Relaxed structures from a DFT study of the aqueous equilibrium [Ni(C2H3O2)(H2O)5]⁺ ⇌ [Ni(C2H3O2)(OH)(H2O)4] + H⁺; ligand, in any protonation state: acetate

They can include metastable forms and fragments. Learned potentials proposed many of the starting structures.

A dissolved species (2 C, 13 H, 1 Ni and 7 O atoms, charge +1, triplet), relaxed in B3LYP-D4 in a continuum of water:
23
pbc="F F F"
Ni 0.134 0.372 -0.807
O -0.013 -0.026 1.18
C -0.572 -1.027 1.743
C -0.513 -1.069 3.254
O -1.136 -1.962 1.115
H -1.172 -1.847 3.659
H -0.781 -0.088 3.672
H 0.525 -1.284 3.558
O 2.026 -0.546 -0.875
O 0.317 0.935 -2.823
O -1.741 1.33 -0.772
O 1.061 2.204 -0.329
O -0.777 -1.404 -1.386
H 1.352 2.228 0.597
H -0.979 -1.775 -0.468
H 0.358 0.186 -3.439
H -2.315 1.072 -1.512
H 2.303 -0.848 0.006
H -0.148 -2.021 -1.793
H 0.462 2.963 -0.422
H 2.738 0.042 -1.177
H -2.241 1.105 0.029
H 1.112 1.462 -3.009

A dissolved species (2 C, 11 H, 1 Ni and 6 O atoms, charge +1, triplet), relaxed in B3LYP-D4 in a continuum of water:
20
pbc="F F F"
Ni -0.469 -0.427 -0.055
O 1.496 0.12 0.477
C 1.299 1.281 -0.007
C 2.368 2.332 0.059
O 0.162 1.535 -0.518
H 3.366 1.875 0.021
H 2.27 2.859 1.023
H 2.245 3.066 -0.748
O -0.505 -2.407 0.59
O -2.41 -0.403 -0.804
O -1.205 0.228 1.789
O 0.14 -1.158 -1.921
H -1.017 -2.566 1.4
H -0.857 -3.034 -0.063
H -2.694 -1.234 -1.22
H -3.092 -0.203 -0.141
H -0.499 0.484 2.405
H -1.733 -0.433 2.267
H 0.06 -0.496 -2.628
H 1.076 -1.418 -1.927

A dissolved species (2 C, 13 H, 1 Ni and 7 O atoms, charge +1, triplet), relaxed in B3LYP-D4 in a continuum of water:
23
pbc="F F F"
Ni -0.54 -0.709 -0.235
O 0.149 1.211 -0.235
C 1.197 1.569 0.4
C 1.616 3.017 0.301
O 1.899 0.767 1.078
H 1.954 3.382 1.282
H 2.474 3.08 -0.389
H 0.806 3.649 -0.084
O -1.352 -2.643 -0.236
O -0.171 -0.914 1.827
O -0.871 -0.662 -2.308
O 1.415 -1.401 -0.569
O -2.478 0.034 0.044
H -1.247 -3.111 -1.081
H -0.967 -3.231 0.434
H 0.63 -0.349 1.923
H -0.854 -0.5 2.379
H -0.075 -0.43 -2.815
H -1.536 -0.003 -2.567
H 1.924 -0.808 0.031
H 1.573 -2.303 -0.247
H -2.492 0.897 0.49
H -3.053 -0.541 0.575

A dissolved species (2 C, 13 H, 1 Ni and 7 O atoms, charge +1, triplet), relaxed in B3LYP-D4 in a continuum of water:
23
pbc="F F F"
Ni -0.83 -0.238 -0.222
O 0.79 0.983 -0.043
C 1.927 0.578 0.375
C 3.039 1.596 0.463
O 2.145 -0.612 0.736
H 4.002 1.138 0.196
H 3.11 1.935 1.511
H 2.839 2.469 -0.173
O 0.371 -1.666 -1.195
O -2.503 -1.486 -0.409
O -2.012 1.25 0.669
O -0.375 -1.124 1.63
O -1.322 0.581 -2.092
H 1.19 -1.653 -0.654
H 0.025 -2.571 -1.126
H -2.968 -1.673 0.424
H -3.182 -1.137 -1.009
H -2.63 0.916 1.34
H -1.469 1.91 1.131
H 0.61 -1.149 1.551
H -0.658 -2.05 1.703
H -0.617 0.464 -2.75
H -1.484 1.538 -2.059

A dissolved species (2 C, 13 H, 1 Ni and 7 O atoms, charge +1, triplet), relaxed in B3LYP-D4 in a continuum of water:
23
pbc="F F F"
Ni -0.528 -0.165 -0.707
O 0.118 0.429 1.125
C 1.289 0.31 1.621
C 1.489 0.86 3.016
O 2.262 -0.211 1.013
H 0.655 0.563 3.668
H 1.488 1.961 2.96
H 2.443 0.526 3.445
O -0.244 1.78 -1.448
O 1.35 -0.804 -1.332
O -2.497 0.395 -0.199
O -1.29 -0.702 -2.592
O -0.954 -2.076 0.059
H -0.824 -1.444 -3.01
H -0.043 1.814 -2.398
H -0.442 -2.264 0.863
H -2.59 1.357 -0.105
H 1.728 -0.219 -2.008
H 1.862 -0.614 -0.48
H -0.741 -2.8 -0.552
H -2.225 -0.964 -2.572
H -2.799 0.027 0.647
H 0.492 2.242 -1.013

A dissolved species (2 C, 13 H, 1 Ni and 7 O atoms, charge +1, triplet), relaxed in B3LYP-D4 in a continuum of water:
23
pbc="F F F"
Ni -0.484 -0.251 -0.646
O 0.175 0.394 1.168
C 1.357 0.33 1.645
C 1.565 0.929 3.019
O 2.336 -0.176 1.033
H 1.541 2.028 2.927
H 2.532 0.63 3.444
H 0.746 0.637 3.691
O -0.113 1.624 -1.531
O 1.382 -0.93 -1.245
O -2.403 0.332 -0.022
O -1.371 -0.812 -2.474
O -0.863 -2.171 0.13
H -0.926 -0.434 -3.251
H 0.682 2.049 -1.168
H -0.448 -2.885 -0.382
H -2.973 0.658 -0.737
H 1.749 -0.414 -1.98
H 1.913 -0.673 -0.423
H -1.807 -2.396 0.163
H -1.372 -1.771 -2.623
H -2.388 1.041 0.641
H -0.831 2.261 -1.376

A dissolved species with 12 outer waters (2 C, 37 H, 1 Ni and 19 O atoms, charge +1, triplet), relaxed in B3LYP-D4 in a continuum of water:
59
pbc="F F F"
Ni 0.11 -0.146 -0.856
O 1.279 1.576 -0.658
C 1.393 2.384 0.321
C 2.352 3.536 0.148
O 0.745 2.256 1.398
H 2.384 4.17 1.043
H 3.357 3.142 -0.067
H 2.044 4.136 -0.722
O -1.066 -1.889 -1.129
O -0.117 -0.242 1.21
O 0.374 -0.109 -2.952
O 1.782 -1.377 -0.773
O -1.585 1.083 -0.999
H -0.648 -2.432 -1.843
H -1.116 -2.458 -0.32
H 0.068 0.71 1.431
H -1.051 -0.433 1.47
H 1.132 0.467 -3.202
H -0.421 0.195 -3.466
H 2.673 -0.96 -0.863
H 1.802 -1.984 0.009
H -1.845 1.531 -0.156
H -2.372 0.589 -1.314
O 1.209 -1.129 3.476
H 0.727 -0.898 2.647
H 0.593 -1.689 3.972
O 0.178 -2.846 -3.361
H 0.445 -1.9 -3.386
H 0.998 -3.334 -3.192
O -1.909 0.424 -4.287
H -2.529 0.031 -3.63
H -2.153 1.361 -4.332
O 0.39 1.527 4.15
H 0.629 1.948 3.301
H 0.753 0.618 4.066
O -3.286 -0.733 -2.185
H -4.166 -1.107 -2.031
H -2.631 -1.357 -1.789
O 2.635 1.467 -2.934
H 2.19 1.731 -2.085
H 2.841 2.287 -3.406
O 1.601 -3.142 1.312
H 1.782 -2.632 2.122
H 0.623 -3.245 1.32
O -2.057 2.544 1.27
H -2.301 2.085 2.103
H -1.087 2.649 1.353
O -2.288 1.164 3.735
H -2.806 1.416 4.514
H -1.333 1.297 3.977
O -2.577 -0.971 2.103
H -2.588 -0.261 2.794
H -3.3 -0.756 1.494
O -1.21 -3.236 1.227
H -1.732 -2.557 1.709
H -1.717 -4.059 1.287
O 4.179 -0.146 -1.29
H 3.823 0.44 -1.996
H 4.801 -0.738 -1.739

A dissolved species (2 C, 12 H, 1 Ni and 7 O atoms, triplet), relaxed in B3LYP-D4 in a continuum of water:
22
pbc="F F F"
Ni 0.491 0.349 -0.759
O -1.201 -2.159 0.615
C -0.947 -1.205 1.401
C -1.46 -1.261 2.825
O -0.296 -0.161 1.068
H -1.766 -2.278 3.102
H -2.336 -0.595 2.904
H -0.697 -0.888 3.523
O -1.298 1.374 -1.448
O 2.295 -0.66 -0.25
O 1.184 2.111 0.241
O 1.165 1.145 -2.465
O -0.179 -1.436 -1.66
H 0.541 2.49 0.862
H 3.038 -0.324 -0.777
H -0.645 -1.84 -0.861
H -0.726 1.659 -2.196
H 1.276 0.459 -3.137
H -1.492 2.182 -0.946
H 1.369 2.817 -0.398
H 2.555 -0.513 0.674
H -0.872 -1.266 -2.317

A dissolved species (2 C, 10 H, 1 Ni and 6 O atoms, triplet), relaxed in B3LYP-D4 in a continuum of water:
19
pbc="F F F"
Ni 0.757 -0.26 0.083
O -0.973 0.722 -0.679
C -1.595 0.489 0.408
C -3.027 0.921 0.563
O -0.993 -0.13 1.339
H -3.351 0.862 1.61
H -3.158 1.943 0.18
H -3.66 0.255 -0.046
O 2.039 0.008 -1.59
O 2.157 -1.222 1.077
O 1.406 1.628 0.853
O -0.008 -2.08 -0.74
H 1.653 -0.299 -2.426
H -0.325 -1.999 -1.654
H 2.334 1.573 1.136
H 1.817 -1.484 1.944
H 2.853 -0.513 -1.485
H 0.689 -2.755 -0.771
H 1.384 2.342 0.195

A dissolved species (2 C, 8 H, 1 Ni and 5 O atoms, triplet), relaxed in B3LYP-D4 in a continuum of water:
16
pbc="F F F"
Ni -0.404 0.888 0.352
O -0.639 -1.174 0.886
C 0.508 -1.407 0.39
C 1.101 -2.786 0.427
O 1.157 -0.434 -0.114
H 1.673 -2.887 1.364
H 0.313 -3.551 0.423
H 1.791 -2.937 -0.414
O -1.233 0.633 -1.528
O -1.556 1.84 1.53
O 0.635 2.64 -0.117
H -2.214 1.254 1.93
H -1.655 1.435 -1.88
H 1.005 2.666 -1.015
H 0.096 3.444 -0.036
H -0.579 0.374 -2.198

A dissolved species (2 C, 12 H, 1 Ni and 7 O atoms, triplet), relaxed in B3LYP-D4 in a continuum of water:
22
pbc="F F F"
Ni 0.538 -0.676 -0.62
O -0.561 0.964 0.018
C -0.977 1.128 1.209
C -1.812 2.353 1.51
O -0.736 0.311 2.146
H -1.397 2.879 2.383
H -2.83 2.028 1.779
H -1.864 3.033 0.651
O 1.532 -2.217 -1.361
O -0.888 -1.907 0.431
O 1.672 -0.543 1.193
O 1.868 0.732 -1.536
O -0.727 -0.705 -2.341
H -0.269 -1.051 -3.124
H 2.281 -2.428 -0.787
H 0.94 -0.303 1.812
H -0.492 -2.753 0.695
H 1.406 1.478 -1.952
H -1 -1.396 1.262
H 1.992 -1.41 1.487
H -1.038 0.178 -2.599
H 2.36 0.305 -2.256

A dissolved species (2 C, 10 H, 1 Ni and 6 O atoms, triplet), relaxed in B3LYP-D4 in a continuum of water:
19
pbc="F F F"
Ni -0.211 -0.524 -1.179
O -0.405 0.967 0.179
C 0.152 1.068 1.323
C -0.238 2.265 2.162
O 0.98 0.232 1.776
H -0.165 3.184 1.561
H 0.389 2.35 3.058
H -1.291 2.155 2.466
O -0.586 -1.348 -2.872
O -1.847 -1.474 -0.23
O 1.223 -1.541 -0.094
O 1.224 0.686 -2.16
H 1.226 -0.961 0.735
H 1.745 0.198 -2.818
H -1.252 -2.046 -2.798
H -1.96 -2.407 -0.477
H -1.778 -1.47 0.739
H 0.917 -2.418 0.188
H 1.875 1.084 -1.559

A dissolved species (2 C, 12 H, 1 Ni and 7 O atoms, triplet), relaxed in B3LYP-D4 in a continuum of water:
22
pbc="F F F"
Ni -0.614 0.733 0.35
O 1.084 -0.255 -0.262
C 1.263 -1.498 -0.473
C 2.636 -1.922 -0.948
O 0.363 -2.373 -0.336
H 3.419 -1.319 -0.466
H 2.809 -2.99 -0.766
H 2.695 -1.74 -2.034
O -2.168 1.921 0.762
O -0.086 0.328 2.372
O -1.763 -1.038 0.317
O 0.647 2.459 0.391
O -1.242 1.277 -1.66
H -1.037 -1.683 0.04
H -2.904 1.398 1.108
H 0.376 -0.522 2.461
H -0.864 0.252 2.948
H -2.407 -1.03 -0.408
H 1.282 2.466 -0.343
H 0.139 3.281 0.293
H -1.636 0.537 -2.149
H -1.991 1.717 -1.198

A dissolved species (2 C, 12 H, 1 Ni and 7 O atoms, triplet), relaxed in B3LYP-D4 in a continuum of water:
22
pbc="F F F"
Ni -0.85 -0.057 -0.382
O 1.191 -0.202 -0.183
C 1.897 0.02 0.853
C 3.388 -0.213 0.73
O 1.424 0.39 1.964
H 3.58 -1.29 0.868
H 3.942 0.339 1.501
H 3.747 0.064 -0.272
O -1.143 0.496 1.627
O -0.553 -0.357 -2.477
O -1.322 -1.987 -0.129
O -0.694 2.029 -0.815
O -2.994 -0.023 -0.756
H -0.174 0.474 1.915
H -1.586 -0.211 2.121
H -0.267 -1.269 -2.649
H -1.378 -0.258 -2.979
H -1.155 -2.253 0.786
H 0.174 2.262 -1.181
H -0.774 2.564 -0.008
H -2.955 -0.962 -0.464
H -3.499 0.443 -0.071

A dissolved species with 12 outer waters (2 C, 36 H, 1 Ni and 19 O atoms, triplet), relaxed in B3LYP-D4 in a continuum of water:
58
pbc="F F F"
Ni 0.988 -0.256 0.707
O 0.119 1.378 1.762
C -0.094 1.386 3.029
C -0.633 2.661 3.634
O 0.102 0.382 3.759
H -0.316 2.758 4.68
H -1.735 2.608 3.614
H -0.325 3.541 3.053
O 1.776 -1.886 -0.231
O -0.362 -1.517 1.804
O 2.393 -0.369 2.302
O 2.28 1.013 -0.36
O -0.492 -0.066 -0.736
H -1.387 0.045 -0.383
H 2.739 -1.8 -0.251
H 1.822 -0.2 3.078
H 0.064 -2.405 1.879
H 2.015 1.958 -0.229
H -0.322 -1.091 2.689
H 2.784 -1.267 2.46
H -0.433 0.573 -1.486
H 2.231 0.842 -1.33
O 3.405 -2.869 2.755
H 3.411 -3.081 3.701
H 2.634 -3.361 2.38
O 1.181 -3.716 1.451
H 1.445 -3.081 0.687
H 0.923 -4.559 1.051
O 1.309 3.452 0.37
H 0.639 3.727 -0.293
H 0.806 2.87 0.983
O -2.687 -2.143 0.286
H -1.917 -1.917 0.849
H -2.302 -2.337 -0.598
O 0.974 -2.066 -2.65
H 1.315 -2.04 -1.676
H 1.434 -2.806 -3.074
O -2.187 2.523 0.486
H -1.406 2.113 0.911
H -2.717 1.763 0.142
O -3.611 0.375 -0.519
H -3.398 0.284 -1.48
H -3.408 -0.516 -0.148
O -0.809 3.841 -1.412
H -1.427 3.419 -0.754
H -1.224 4.673 -1.683
O -1.711 -2.501 -2.35
H -1.951 -3.308 -2.83
H -0.731 -2.394 -2.478
O -0.468 1.58 -2.917
H -0.506 2.473 -2.502
H 0.471 1.375 -3.118
O -2.772 -0.03 -3.153
H -1.975 0.543 -3.159
H -2.422 -0.927 -2.951
O 2.013 0.423 -3.05
H 2.761 0.447 -3.666
H 1.691 -0.516 -3.035

A dissolved species with 12 outer waters (2 C, 34 H, 1 Ni and 18 O atoms, triplet), relaxed in B3LYP-D4 in a continuum of water:
55
pbc="F F F"
Ni 0.293 0.886 0.416
O -1.442 2.082 -0.127
C -1.984 1.803 0.99
C -3.341 2.346 1.333
O -1.359 1.041 1.79
H -3.586 2.166 2.387
H -3.385 3.421 1.108
H -4.088 1.844 0.697
O 1.381 1.348 -1.297
O 1.535 -0.33 1.434
O 1.115 2.639 1.312
O -0.651 -0.698 -0.603
H 0.852 1.033 -2.07
H -0.829 -0.331 -1.503
H 1.642 2.35 2.099
H 0.986 -0.961 1.931
H 2.287 0.955 -1.396
H -0.021 -1.447 -0.789
H 1.752 3.049 0.706
O 3.865 0.287 -1.506
H 4.054 -0.022 -2.405
H 3.715 -0.536 -0.971
O -0.201 -1.827 3.35
H -0.271 -0.97 3.84
H -0.039 -2.506 4.021
O -1.953 -2.341 1.282
H -1.665 -1.687 0.611
H -1.396 -2.138 2.069
O 0.505 -2.159 -3.875
H 1.345 -2.183 -4.357
H 0.726 -2.446 -2.956
O -0.514 -4.482 0.34
H -1.099 -5.085 -0.143
H -1.107 -3.765 0.686
O -2.746 3.35 -2.138
H -2.402 4.256 -2.173
H -2.271 2.922 -1.379
O 0.959 -2.78 -1.233
H 0.508 -3.485 -0.708
H 1.806 -2.568 -0.769
O 3.124 -1.773 0.06
H 3.729 -2.253 0.644
H 2.512 -1.2 0.666
O -0.346 0.735 4.346
H 0.589 0.978 4.167
H -0.813 0.983 3.519
O -2.196 1.917 -4.399
H -2.435 2.459 -3.603
H -3.019 1.477 -4.661
O 2.221 1.261 3.336
H 2.071 0.55 2.615
H 3.144 1.196 3.62
O -0.397 0.324 -3.094
H -0.119 -0.501 -3.557
H -1.04 0.813 -3.662
